Relaxed structures from a DFT study of the etch step (*O)3Si(CH3) + H2O(g) → (*O)2Si(CH3)(OH) + *OH (H2O breaking the Si-O back bond) on α-cristobalite SiO2(101) with 4.9 Si-CH3 per nm²

They can include metastable forms, forms that only their symmetry keeps from distorting, and reference structures, such as a clean host or a free molecule. Many lattices were held, and may come from another functional. Learned potentials proposed many of the starting structures, and made any amorphous part.

A slab (8 C, 34 H, 57 O and 32 Si atoms), relaxed in r2SCAN+rVV10 with the first 40 atoms held:
131
Lattice="12.8567 0 0 -2.0524 12.6918 0 0 0 25" pbc="T T F"
H 7.08 2.814 6
H 3.353 5.987 6
H -0.375 9.16 6
H 8.755 12.333 6
H 1.73 0.184 6.474
H 10.859 3.357 6.474
H 7.132 6.53 6.474
H 3.405 9.703 6.474
O 5.86 1.102 7.332
O 2.133 4.275 7.332
O 11.262 7.448 7.332
O 7.535 10.621 7.332
Si 6.589 2.542 7.355
Si 2.862 5.715 7.355
Si -0.866 8.888 7.355
Si 8.264 12.061 7.355
Si 2.254 0.295 7.843
O 9.267 0.518 7.774
Si 11.383 3.467 7.843
O 5.539 3.691 7.774
Si 7.656 6.64 7.843
O 1.812 6.864 7.774
Si 3.929 9.813 7.843
O 10.941 10.037 7.774
O 0 2.816 7.898
O 9.129 5.989 7.898
O 5.402 9.162 7.898
O 1.675 12.335 7.898
Si 5.232 0.017 8.345
O 2.383 1.84 8.29
Si 1.505 3.19 8.345
O 11.512 5.013 8.29
Si 10.634 6.363 8.345
O 7.785 8.186 8.29
Si 6.907 9.536 8.345
O 4.058 11.358 8.29
O 7.806 2.577 8.414
O 4.078 5.75 8.414
O 0.351 8.923 8.414
O 9.481 12.096 8.414
Si 9.103 1.721 8.841
Si 5.376 4.893 8.842
Si 1.648 8.066 8.842
Si 10.778 11.239 8.841
O 10.41 2.672 8.868
O 6.681 5.847 8.866
O 2.954 9.019 8.867
O -0.773 12.191 8.867
O 5.276 0.634 9.842
O 1.552 3.804 9.842
O 10.678 6.985 9.84
O 6.959 10.148 9.842
O 8.888 1.125 10.326
O 5.165 4.291 10.321
O 1.432 7.47 10.323
O 10.562 10.639 10.32
Si 4.736 0.377 11.34
Si 1.009 3.546 11.34
Si 10.138 6.716 11.337
Si 6.416 9.893 11.339
O 0.243 2.125 11.367
O 9.379 5.292 11.352
O 5.638 8.482 11.378
O 1.926 11.645 11.376
O 5.4 11.085 11.733
O 10.996 0.602 11.845
Si 9.542 1.298 11.789
O 3.713 1.552 11.758
O 7.273 3.771 11.835
Si 5.813 4.458 11.79
O -0.018 4.721 11.751
O 3.541 6.941 11.827
Si 2.079 7.627 11.793
O 9.109 7.888 11.759
O -0.181 10.116 11.825
Si -1.644 10.799 11.788
O 9.69 2.845 12.229
O 5.971 6.016 12.201
O 2.241 9.182 12.218
O -1.487 12.354 12.21
O 5.951 0.411 12.415
Si 12.494 0.991 12.354
O 2.214 3.573 12.421
Si 8.76 4.179 12.361
O 11.347 6.749 12.415
Si 5.03 7.334 12.35
O 7.622 9.924 12.42
Si 1.307 10.507 12.352
O 4.831 3.727 12.842
O 1.105 6.888 12.845
O 10.24 10.06 12.842
Si 5.214 12.252 12.843
O 8.565 0.554 12.856
Si 3.543 2.74 12.856
Si -0.189 5.905 12.853
Si 8.945 9.079 12.854
C 12.443 1.539 14.114
C 8.692 4.774 14.1
C 4.958 7.871 14.113
C 1.228 11.065 14.109
H 7.836 5.444 14.219
H 0.378 11.74 14.242
H 11.584 2.194 14.286
H 4.094 8.523 14.269
H 0.487 2.08 14.41
H 9.59 5.328 14.385
H 5.85 8.419 14.425
H 2.128 11.597 14.425
C 5.054 11.579 14.547
H 8.948 1.242 14.636
C 3.383 2.086 14.568
C -0.359 5.25 14.564
C 8.774 8.445 14.572
H 4.247 10.847 14.617
H 2.595 1.336 14.655
H 11.693 4.517 14.652
H 7.961 7.724 14.672
H 12.34 0.67 14.773
H 8.577 3.935 14.792
H 4.845 7.003 14.769
H 1.085 10.208 14.774
H 5.984 11.077 14.832
H 4.326 1.62 14.868
H 0.574 4.764 14.864
H 9.699 7.946 14.877
H 3.169 2.893 15.274
H -0.556 6.06 15.272
H 8.591 9.267 15.27
H 4.869 12.377 15.272
O 9.072 1.654 15.504
H 9.692 1.077 15.96

A slab (8 C, 34 H, 57 O and 32 Si atoms), relaxed in r2SCAN+rVV10 with the first 40 atoms held:
131
Lattice="12.8567 0 0 -2.0524 12.6918 0 0 0 25" pbc="T T F"
H 7.08 2.814 6
H 3.353 5.987 6
H -0.375 9.16 6
H 8.755 12.333 6
H 1.73 0.184 6.474
H 10.859 3.357 6.474
H 7.132 6.53 6.474
H 3.405 9.703 6.474
O 5.86 1.102 7.332
O 2.133 4.275 7.332
O 11.262 7.448 7.332
O 7.535 10.621 7.332
Si 6.589 2.542 7.355
Si 2.862 5.715 7.355
Si -0.866 8.888 7.355
Si 8.264 12.061 7.355
Si 2.254 0.295 7.843
O 9.267 0.518 7.774
Si 11.383 3.467 7.843
O 5.539 3.691 7.774
Si 7.656 6.64 7.843
O 1.812 6.864 7.774
Si 3.929 9.813 7.843
O 10.941 10.037 7.774
O 0 2.816 7.898
O 9.129 5.989 7.898
O 5.402 9.162 7.898
O 1.675 12.335 7.898
Si 5.232 0.017 8.345
O 2.383 1.84 8.29
Si 1.505 3.19 8.345
O 11.512 5.013 8.29
Si 10.634 6.363 8.345
O 7.785 8.186 8.29
Si 6.907 9.536 8.345
O 4.058 11.358 8.29
O 7.806 2.577 8.414
O 4.078 5.75 8.414
O 0.351 8.923 8.414
O 9.481 12.096 8.414
Si 9.101 1.722 8.831
Si 5.375 4.893 8.835
Si 1.649 8.066 8.839
Si 10.777 11.237 8.841
O 10.409 2.672 8.871
O 6.681 5.845 8.864
O 2.954 9.02 8.867
O -0.776 12.192 8.868
O 5.307 0.637 9.838
O 1.573 3.827 9.832
O 10.702 6.997 9.832
O 6.907 10.112 9.861
O 8.897 1.125 10.321
O 5.178 4.261 10.302
O 1.443 7.458 10.317
O 10.549 10.638 10.32
Si 10.214 6.731 11.346
Si 4.804 0.39 11.353
O 0.412 2.11 11.4
Si 1.108 3.564 11.353
O 9.481 5.294 11.374
Si 6.484 10.025 11.425
O 1.965 11.67 11.378
O 11.119 0.639 11.688
Si 9.664 1.314 11.708
O 3.796 1.597 11.745
Si 5.886 4.48 11.734
O 3.626 6.99 11.737
O 5.678 8.642 11.699
O -0.118 10.098 11.694
O 7.347 3.782 11.753
O 0.04 4.692 11.792
Si 2.146 7.631 11.76
O 9.17 7.873 11.793
Si -1.581 10.767 11.756
O 5.63 11.319 11.825
O 6.073 6.057 12.044
O 9.765 2.843 12.211
O 2.274 9.186 12.186
O -1.42 12.318 12.198
Si 12.59 0.968 12.316
Si 8.816 4.171 12.325
Si 1.332 10.508 12.308
O 5.983 0.41 12.446
O 2.338 3.645 12.4
O 11.451 6.772 12.391
Si 5.085 7.309 12.392
O 7.806 10.027 12.369
Si 3.652 2.786 12.842
O 4.94 3.783 12.843
O 1.217 6.861 12.837
O 8.761 0.556 12.88
Si -0.103 5.916 12.855
Si 9.035 9.097 12.856
O 10.386 10 12.86
Si 5.079 12.184 13.172
H 3.989 9.968 13.524
H 8.736 0.998 13.754
C 12.418 1.482 14.078
C 8.68 4.703 14.084
C 4.552 10.665 14.143
C 1.146 11.039 14.067
H 11.707 2.309 14.162
H 7.914 5.48 14.169
C 4.902 7.348 14.231
H 0.23 11.626 14.18
H 5.472 10.146 14.443
H 1.982 11.656 14.402
H 0.509 1.815 14.509
H 9.612 5.111 14.482
O 7.34 0.458 14.615
H 2.724 1.354 14.628
C 3.49 2.129 14.554
C -0.295 5.301 14.58
H 4.729 6.316 14.555
H 7.926 7.818 14.648
H 4.05 7.951 14.552
C 8.793 8.476 14.572
H 12.046 0.648 14.682
H 8.37 3.865 14.715
H 11.736 4.594 14.678
H 1.074 10.17 14.727
H 5.786 7.721 14.752
H 4.446 1.686 14.85
H 0.622 4.79 14.89
H 9.673 7.91 14.891
H 3.984 10.859 15.057
H 3.25 2.924 15.265
H -0.468 6.129 15.273
H 8.655 9.306 15.271
H 7.02 0.023 15.406

A slab (8 C, 34 H, 57 O and 32 Si atoms), relaxed in r2SCAN+rVV10 with the first 40 atoms held:
131
Lattice="12.8567 0 0 -2.0524 12.6918 0 0 0 25" pbc="T T F"
H 7.08 2.814 6
H 3.353 5.987 6
H -0.375 9.16 6
H 8.755 12.333 6
H 1.73 0.184 6.474
H 10.859 3.357 6.474
H 7.132 6.53 6.474
H 3.405 9.703 6.474
O 5.86 1.102 7.332
O 2.133 4.275 7.332
O 11.262 7.448 7.332
O 7.535 10.621 7.332
Si 6.589 2.542 7.355
Si 2.862 5.715 7.355
Si -0.866 8.888 7.355
Si 8.264 12.061 7.355
Si 2.254 0.295 7.843
O 9.267 0.518 7.774
Si 11.383 3.467 7.843
O 5.539 3.691 7.774
Si 7.656 6.64 7.843
O 1.812 6.864 7.774
Si 3.929 9.813 7.843
O 10.941 10.037 7.774
O 0 2.816 7.898
O 9.129 5.989 7.898
O 5.402 9.162 7.898
O 1.675 12.335 7.898
Si 5.232 0.017 8.345
O 2.383 1.84 8.29
Si 1.505 3.19 8.345
O 11.512 5.013 8.29
Si 10.634 6.363 8.345
O 7.785 8.186 8.29
Si 6.907 9.536 8.345
O 4.058 11.358 8.29
O 7.806 2.577 8.414
O 4.078 5.75 8.414
O 0.351 8.923 8.414
O 9.481 12.096 8.414
Si 9.108 1.721 8.841
O 10.386 2.704 8.849
Si 5.374 4.891 8.834
Si 1.647 8.064 8.843
Si 10.77 11.238 8.836
O 6.677 5.848 8.864
O 2.952 9.02 8.867
O -0.775 12.187 8.87
O 1.57 3.848 9.82
O 10.691 6.981 9.841
O 5.307 0.608 9.853
O 6.934 10.138 9.861
O 9.028 1.11 10.335
O 5.179 4.254 10.303
O 1.446 7.464 10.328
O 10.486 10.616 10.295
O 11.609 1.295 11.126
Si 4.719 0.386 11.339
O 1.776 11.73 11.329
Si 1.385 3.646 11.406
O 9.744 5.109 11.405
Si 10.301 6.62 11.365
Si 6.5 9.924 11.404
O 7.476 3.843 11.539
O 5.594 8.596 11.513
Si 10.053 1.273 11.583
O 1.097 2.097 11.723
Si 6.007 4.481 11.671
O -0.2 10.041 11.657
Si -1.661 10.73 11.734
O 3.885 1.693 11.754
O 3.607 6.993 11.769
Si 2.145 7.667 11.772
O 0.208 4.628 11.922
O 9.192 7.67 11.891
O 5.623 11.185 11.915
O 6.104 6.065 11.978
O 2.246 9.247 12.149
Si -0.054 1.083 12.22
O 2.725 3.994 12.248
O -1.485 12.274 12.168
Si 8.892 4.059 12.302
Si 5.1 7.294 12.327
Si 1.225 10.519 12.261
O 9.68 2.65 12.361
O 11.566 6.747 12.36
O 7.737 9.766 12.421
O 5.854 0.227 12.485
O 10.052 0.016 12.59
Si 3.817 2.923 12.814
O 10.328 9.925 12.825
O 5.233 3.722 12.876
Si -0.017 5.905 12.908
O 1.258 6.911 12.891
Si 9.041 8.94 12.897
Si 4.855 11.893 13.143
H 9.358 0.016 13.275
O 7.921 0.169 14.039
C 12.349 1.474 13.973
H 11.614 2.281 14.019
C 8.604 4.675 14.017
H 8.017 5.596 13.987
H 3.536 9.949 13.964
C 1.006 11.066 14.018
H 0.009 11.5 14.135
C 5.077 7.434 14.172
H 1.728 11.828 14.313
C 4.21 10.692 14.383
H 11.923 0.6 14.468
H 2.586 1.618 14.493
H 0.377 1.795 14.531
C 3.432 2.307 14.506
H 8.04 3.933 14.589
H 9.533 4.886 14.552
C -0.27 5.344 14.644
H 5.135 6.419 14.579
H 4.162 7.892 14.55
H 5.927 7.998 14.562
H 11.771 4.621 14.72
C 8.899 8.398 14.653
H 1.093 10.225 14.712
H 8.057 7.726 14.825
H 5.071 10.161 14.803
H 4.298 1.768 14.903
H 9.811 7.869 14.946
H 0.638 4.858 15.013
H 5.867 12.69 14.983
H 3.204 3.126 15.193
H 3.698 11.198 15.206
H -0.492 6.187 15.303
H 8.789 9.264 15.312

A slab (8 C, 34 H, 57 O and 32 Si atoms), relaxed in r2SCAN+rVV10 with the first 40 atoms held:
131
Lattice="12.8567 0 0 -2.0524 12.6918 0 0 0 25" pbc="T T F"
H 7.08 2.814 6
H 3.353 5.987 6
H -0.375 9.16 6
H 8.755 12.333 6
H 1.73 0.184 6.474
H 10.859 3.357 6.474
H 7.132 6.53 6.474
H 3.405 9.703 6.474
O 5.86 1.102 7.332
O 2.133 4.275 7.332
O 11.262 7.448 7.332
O 7.535 10.621 7.332
Si 6.589 2.542 7.355
Si 2.862 5.715 7.355
Si -0.866 8.888 7.355
Si 8.264 12.061 7.355
Si 2.254 0.295 7.843
O 9.267 0.518 7.774
Si 11.383 3.467 7.843
O 5.539 3.691 7.774
Si 7.656 6.64 7.843
O 1.812 6.864 7.774
Si 3.929 9.813 7.843
O 10.941 10.037 7.774
O 0 2.816 7.898
O 9.129 5.989 7.898
O 5.402 9.162 7.898
O 1.675 12.335 7.898
Si 5.232 0.017 8.345
O 2.383 1.84 8.29
Si 1.505 3.19 8.345
O 11.512 5.013 8.29
Si 10.634 6.363 8.345
O 7.785 8.186 8.29
Si 6.907 9.536 8.345
O 4.058 11.358 8.29
O 7.806 2.577 8.414
O 4.078 5.75 8.414
O 0.351 8.923 8.414
O 9.481 12.096 8.414
Si 9.104 1.721 8.843
Si 5.377 4.893 8.841
Si 1.648 8.067 8.841
Si 10.778 11.239 8.841
O 10.41 2.671 8.867
O 6.681 5.846 8.868
O 2.955 9.018 8.867
O -0.773 12.192 8.867
O 5.273 0.637 9.84
O 1.546 3.801 9.843
O 10.681 6.998 9.835
O 6.957 10.145 9.842
O 8.889 1.137 10.332
O 5.169 4.29 10.324
O 1.428 7.467 10.32
O 10.56 10.638 10.319
Si 4.722 0.354 11.329
Si 1.015 3.538 11.344
O 9.398 5.275 11.307
Si 10.142 6.71 11.328
Si 6.414 9.879 11.337
O 1.907 11.625 11.334
O 0.252 2.115 11.381
O 5.643 8.461 11.365
O 5.395 11.064 11.737
Si 9.525 1.293 11.807
O 3.692 1.523 11.753
Si 5.815 4.452 11.793
O -0.012 4.709 11.764
O 3.535 6.937 11.822
Si 2.074 7.626 11.79
O 9.099 7.86 11.777
O -0.19 10.106 11.828
Si -1.652 10.79 11.791
O 10.983 0.602 11.855
O 7.285 3.786 11.857
O 5.944 6.001 12.232
O 2.236 9.18 12.215
O -1.503 12.344 12.22
O 9.681 2.839 12.261
Si 1.301 10.506 12.342
O 5.927 0.372 12.409
Si 12.483 0.984 12.365
O 2.24 3.58 12.407
Si 8.783 4.196 12.354
O 11.348 6.735 12.409
Si 5.019 7.335 12.354
O 7.619 9.905 12.417
O 4.867 3.66 12.844
O 1.102 6.887 12.844
O 10.234 10.039 12.837
O 8.523 0.562 12.852
Si 3.538 2.709 12.854
Si -0.187 5.9 12.858
Si 8.939 9.062 12.862
Si 5.198 12.227 12.852
C 12.427 1.545 14.12
C 8.767 4.871 14.068
C 4.944 7.9 14.107
C 1.243 11.093 14.09
H 7.56 1.902 14.223
H 6.278 2.714 14.154
H 7.891 5.515 14.188
H 0.386 11.757 14.229
H 11.577 2.218 14.267
H 9.653 5.476 14.276
H 4.078 8.551 14.252
H 0.473 2.083 14.42
H 5.833 8.458 14.409
H 2.141 11.643 14.382
C 3.366 2.075 14.571
C -0.355 5.256 14.573
C 8.768 8.462 14.593
H 4.26 10.8 14.626
C 5.038 11.562 14.557
H 2.561 1.343 14.659
H 11.702 4.519 14.664
H 7.954 7.745 14.714
H 12.299 0.691 14.792
O 6.88 2.296 14.785
H 8.688 4.079 14.814
H 4.835 7.043 14.779
H 1.124 10.246 14.774
H 4.297 1.595 14.89
H 0.581 4.777 14.877
H 9.694 7.977 14.914
H 5.982 11.106 14.867
H 3.161 2.894 15.267
H -0.558 6.068 15.276
H 8.583 9.305 15.266
H 4.799 12.369 15.255

A slab (8 C, 34 H, 57 O and 32 Si atoms), relaxed in r2SCAN+rVV10 with the first 40 atoms held:
131
Lattice="12.8567 0 0 -2.0524 12.6918 0 0 0 25" pbc="T T F"
H 7.08 2.814 6
H 3.353 5.987 6
H -0.375 9.16 6
H 8.755 12.333 6
H 1.73 0.184 6.474
H 10.859 3.357 6.474
H 7.132 6.53 6.474
H 3.405 9.703 6.474
O 5.86 1.102 7.332
O 2.133 4.275 7.332
O 11.262 7.448 7.332
O 7.535 10.621 7.332
Si 6.589 2.542 7.355
Si 2.862 5.715 7.355
Si -0.866 8.888 7.355
Si 8.264 12.061 7.355
Si 2.254 0.295 7.843
O 9.267 0.518 7.774
Si 11.383 3.467 7.843
O 5.539 3.691 7.774
Si 7.656 6.64 7.843
O 1.812 6.864 7.774
Si 3.929 9.813 7.843
O 10.941 10.037 7.774
O 0 2.816 7.898
O 9.129 5.989 7.898
O 5.402 9.162 7.898
O 1.675 12.335 7.898
Si 5.232 0.017 8.345
O 2.383 1.84 8.29
Si 1.505 3.19 8.345
O 11.512 5.013 8.29
Si 10.634 6.363 8.345
O 7.785 8.186 8.29
Si 6.907 9.536 8.345
O 4.058 11.358 8.29
O 7.806 2.577 8.414
O 4.078 5.75 8.414
O 0.351 8.923 8.414
O 9.481 12.096 8.414
Si 9.103 1.721 8.843
Si 5.376 4.893 8.841
Si 1.648 8.066 8.842
Si 10.778 11.239 8.841
O 10.41 2.671 8.867
O 6.681 5.846 8.868
O 2.955 9.018 8.867
O -0.773 12.192 8.867
O 5.273 0.636 9.84
O 1.545 3.799 9.844
O 10.68 6.998 9.835
O 6.957 10.143 9.843
O 8.888 1.137 10.331
O 5.169 4.289 10.324
O 1.43 7.467 10.321
O 10.559 10.639 10.32
Si 4.726 0.347 11.33
Si 1.016 3.53 11.345
O 9.405 5.267 11.304
Si 10.144 6.704 11.328
Si 6.418 9.873 11.339
O 1.92 11.613 11.335
O 0.258 2.105 11.38
O 5.653 8.452 11.369
O 5.395 11.055 11.741
O 10.984 0.597 11.848
Si 9.526 1.288 11.806
O 3.689 1.508 11.761
Si 5.817 4.444 11.792
O -0.015 4.696 11.768
O 3.539 6.933 11.822
Si 2.077 7.619 11.792
O 9.097 7.849 11.782
O -0.187 10.104 11.822
Si -1.65 10.786 11.791
O 7.287 3.78 11.851
O 5.946 5.992 12.237
O 2.235 9.17 12.226
O -1.505 12.337 12.231
O 9.681 2.832 12.267
Si 1.303 10.498 12.341
O 5.932 0.37 12.409
Si 12.482 0.979 12.364
O 2.242 3.571 12.407
Si 8.785 4.191 12.351
O 11.351 6.73 12.407
Si 5.024 7.327 12.355
O 7.625 9.902 12.417
O 4.872 3.646 12.842
O 1.107 6.872 12.843
O 10.241 10.027 12.835
O 8.529 0.552 12.853
Si 3.54 2.701 12.855
Si -0.186 5.891 12.857
Si 8.942 9.056 12.863
Si 5.201 12.222 12.853
C 12.409 1.548 14.116
H 6.287 2.699 14.147
C 8.758 4.873 14.06
C 4.946 7.89 14.109
C 1.233 11.091 14.087
H 7.57 1.89 14.229
H 11.575 2.244 14.243
H 7.892 5.532 14.165
H 4.1 8.569 14.243
H 0.395 11.782 14.207
H 9.651 5.463 14.28
H 0.463 2.06 14.434
H 5.849 8.418 14.424
H 2.142 11.613 14.394
C 3.368 2.075 14.575
C -0.358 5.251 14.573
C 8.772 8.46 14.595
H 4.249 10.814 14.636
C 5.041 11.561 14.559
H 2.553 1.357 14.673
H 11.682 4.533 14.67
H 7.959 7.743 14.719
H 12.242 0.7 14.787
O 6.886 2.288 14.784
H 8.655 4.084 14.808
H 4.8 7.036 14.775
H 1.075 10.25 14.768
H 4.294 1.583 14.891
H 0.567 4.751 14.873
H 9.698 7.976 14.916
H 5.979 11.087 14.864
H 3.181 2.901 15.268
H -0.538 6.07 15.276
H 8.588 9.305 15.265
H 4.821 12.373 15.256

A slab (8 C, 34 H, 57 O and 32 Si atoms), relaxed in r2SCAN+rVV10 with the first 40 atoms held:
131
Lattice="12.8567 0 0 -2.0524 12.6918 0 0 0 25" pbc="T T F"
H 7.08 2.814 6
H 3.353 5.987 6
H -0.375 9.16 6
H 8.755 12.333 6
H 1.73 0.184 6.474
H 10.859 3.357 6.474
H 7.132 6.53 6.474
H 3.405 9.703 6.474
O 5.86 1.102 7.332
O 2.133 4.275 7.332
O 11.262 7.448 7.332
O 7.535 10.621 7.332
Si 6.589 2.542 7.355
Si 2.862 5.715 7.355
Si -0.866 8.888 7.355
Si 8.264 12.061 7.355
Si 2.254 0.295 7.843
O 9.267 0.518 7.774
Si 11.383 3.467 7.843
O 5.539 3.691 7.774
Si 7.656 6.64 7.843
O 1.812 6.864 7.774
Si 3.929 9.813 7.843
O 10.941 10.037 7.774
O 0 2.816 7.898
O 9.129 5.989 7.898
O 5.402 9.162 7.898
O 1.675 12.335 7.898
Si 5.232 0.017 8.345
O 2.383 1.84 8.29
Si 1.505 3.19 8.345
O 11.512 5.013 8.29
Si 10.634 6.363 8.345
O 7.785 8.186 8.29
Si 6.907 9.536 8.345
O 4.058 11.358 8.29
O 7.806 2.577 8.414
O 4.078 5.75 8.414
O 0.351 8.923 8.414
O 9.481 12.096 8.414
Si 9.103 1.72 8.843
Si 5.376 4.893 8.841
Si 1.649 8.067 8.841
Si 10.778 11.239 8.842
O 10.409 2.673 8.866
O 6.681 5.846 8.867
O 2.955 9.017 8.868
O -0.773 12.193 8.866
O 5.276 0.636 9.84
O 1.555 3.806 9.841
O 10.678 6.981 9.841
O 6.954 10.153 9.841
O 8.888 1.125 10.324
O 5.16 4.292 10.32
O 1.435 7.467 10.325
O 10.568 10.639 10.322
Si 4.74 0.368 11.339
Si 1.019 3.544 11.339
Si 10.143 6.718 11.341
Si 6.414 9.889 11.339
O 0.25 2.127 11.373
O 9.392 5.29 11.373
O 5.652 8.466 11.36
O 1.931 11.635 11.361
O -0.002 4.728 11.745
O 11.001 0.596 11.823
Si 9.537 1.279 11.794
O 3.71 1.539 11.759
O 7.277 3.769 11.819
Si 5.813 4.449 11.787
O 3.546 6.944 11.839
Si 2.09 7.638 11.787
O 9.114 7.886 11.764
O -0.178 10.117 11.831
Si -1.639 10.801 11.792
O 5.384 11.059 11.754
O 9.694 2.832 12.228
O 5.97 6.004 12.21
O 2.239 9.184 12.227
O -1.484 12.357 12.211
Si 5.044 7.334 12.347
O 5.952 0.403 12.413
Si 12.489 0.988 12.35
O 2.228 3.578 12.417
Si 8.763 4.16 12.353
O 11.361 6.756 12.411
O 7.621 9.915 12.418
Si 1.309 10.518 12.363
O 8.567 0.532 12.845
O 4.843 3.709 12.842
Si -0.185 5.902 12.849
O 10.239 10.063 12.841
Si 3.548 2.729 12.855
O 1.118 6.89 12.856
Si 8.948 9.08 12.857
Si 5.217 12.246 12.854
C 12.41 1.545 14.107
C 8.674 4.73 14.106
C 4.992 7.892 14.105
C 1.237 11.093 14.11
H 11.58 2.245 14.235
H 7.822 5.403 14.231
H 0.364 11.738 14.247
H 4.131 8.546 14.268
H 0.467 2.047 14.432
H 9.571 5.268 14.422
H 5.89 8.442 14.396
H 2.121 11.667 14.397
C 3.375 2.092 14.572
H 11.682 4.54 14.648
C -0.349 5.248 14.559
C 8.785 8.44 14.574
C 5.04 11.59 14.564
H 2.577 1.354 14.665
H 1.552 7.527 14.652
H 8.001 7.686 14.667
H 4.222 10.872 14.65
H 12.236 0.691 14.768
H 8.531 3.879 14.777
H 0.569 4.724 14.844
H 4.897 7.028 14.771
H 1.15 10.241 14.791
H 4.308 1.614 14.883
H 9.729 7.984 14.887
H 5.964 11.086 14.861
H 3.17 2.909 15.27
H -0.505 6.058 15.277
H 8.563 9.253 15.271
H 4.858 12.401 15.276
O 1.686 7.924 15.526
H 2.451 7.467 15.886

A slab (8 C, 34 H, 57 O and 32 Si atoms), relaxed in r2SCAN+rVV10 with the first 40 atoms held:
131
Lattice="12.8567 0 0 -2.0524 12.6918 0 0 0 25" pbc="T T F"
H 7.08 2.814 6
H 3.353 5.987 6
H -0.375 9.16 6
H 8.755 12.333 6
H 1.73 0.184 6.474
H 10.859 3.357 6.474
H 7.132 6.53 6.474
H 3.405 9.703 6.474
O 5.86 1.102 7.332
O 2.133 4.275 7.332
O 11.262 7.448 7.332
O 7.535 10.621 7.332
Si 6.589 2.542 7.355
Si 2.862 5.715 7.355
Si -0.866 8.888 7.355
Si 8.264 12.061 7.355
Si 2.254 0.295 7.843
O 9.267 0.518 7.774
Si 11.383 3.467 7.843
O 5.539 3.691 7.774
Si 7.656 6.64 7.843
O 1.812 6.864 7.774
Si 3.929 9.813 7.843
O 10.941 10.037 7.774
O 0 2.816 7.898
O 9.129 5.989 7.898
O 5.402 9.162 7.898
O 1.675 12.335 7.898
Si 5.232 0.017 8.345
O 2.383 1.84 8.29
Si 1.505 3.19 8.345
O 11.512 5.013 8.29
Si 10.634 6.363 8.345
O 7.785 8.186 8.29
Si 6.907 9.536 8.345
O 4.058 11.358 8.29
O 7.806 2.577 8.414
O 4.078 5.75 8.414
O 0.351 8.923 8.414
O 9.481 12.096 8.414
Si 9.103 1.721 8.841
Si 5.377 4.893 8.843
Si 1.649 8.067 8.841
Si 10.778 11.24 8.841
O 10.409 2.672 8.867
O 6.681 5.847 8.868
O 2.955 9.019 8.868
O -0.772 12.192 8.867
O 5.278 0.633 9.843
O 1.546 3.81 9.839
O 10.677 6.982 9.841
O 6.952 10.15 9.841
O 8.883 1.124 10.321
O 5.174 4.296 10.329
O 1.432 7.468 10.321
O 10.566 10.642 10.322
Si 4.754 0.367 11.345
Si 1.008 3.539 11.335
O 9.371 5.276 11.335
Si 10.131 6.702 11.334
Si 6.413 9.876 11.337
O 0.265 2.108 11.366
O 5.658 8.449 11.359
O 1.955 11.631 11.383
O 11.004 0.592 11.805
Si 9.539 1.272 11.788
O 3.72 1.533 11.767
Si 5.81 4.453 11.804
O -0.029 4.701 11.757
O 3.54 6.934 11.825
Si 2.077 7.619 11.792
O 9.1 7.867 11.766
O -0.173 10.12 11.821
Si -1.641 10.794 11.791
O 5.373 11.038 11.753
O 7.269 3.763 11.878
O 9.689 2.824 12.226
O 5.956 6.002 12.245
O 2.237 9.169 12.229
O -1.491 12.345 12.23
Si 12.487 0.982 12.348
O 5.978 0.415 12.413
O 2.227 3.584 12.4
Si 8.777 4.164 12.361
O 11.338 6.727 12.417
Si 5.026 7.334 12.353
O 7.624 9.912 12.412
Si 1.314 10.503 12.358
O 8.577 0.51 12.835
O 1.101 6.871 12.837
O 10.246 10.037 12.836
Si 3.528 2.724 12.855
O 4.836 3.696 12.856
Si -0.193 5.891 12.853
Si 8.944 9.067 12.854
Si 5.23 12.223 12.856
H 6.637 2.079 13.864
C 12.386 1.554 14.099
C 8.767 4.785 14.096
C 4.94 7.92 14.099
C 1.232 11.072 14.111
H 11.518 2.209 14.221
H 7.894 5.428 14.246
H 4.108 8.621 14.211
H 0.384 11.751 14.238
H 9.654 5.376 14.333
H 0.413 2.11 14.418
H 5.851 8.431 14.42
H 2.133 11.603 14.426
H 2.491 1.361 14.618
C 3.313 2.077 14.564
C -0.352 5.244 14.569
C 8.768 8.444 14.576
C 5.052 11.592 14.571
H 11.702 4.511 14.665
H 7.961 7.716 14.674
H 4.239 10.872 14.671
H 12.257 0.701 14.771
O 6.717 2.301 14.801
H 8.691 3.95 14.797
H 4.762 7.079 14.776
H 1.084 10.222 14.783
H 4.224 1.575 14.899
H 6.159 3.083 14.874
H 0.582 4.76 14.867
H 9.695 7.959 14.893
H 5.98 11.099 14.878
H 3.099 2.891 15.264
H -0.547 6.058 15.274
H 8.57 9.27 15.265
H 4.868 12.428 15.252
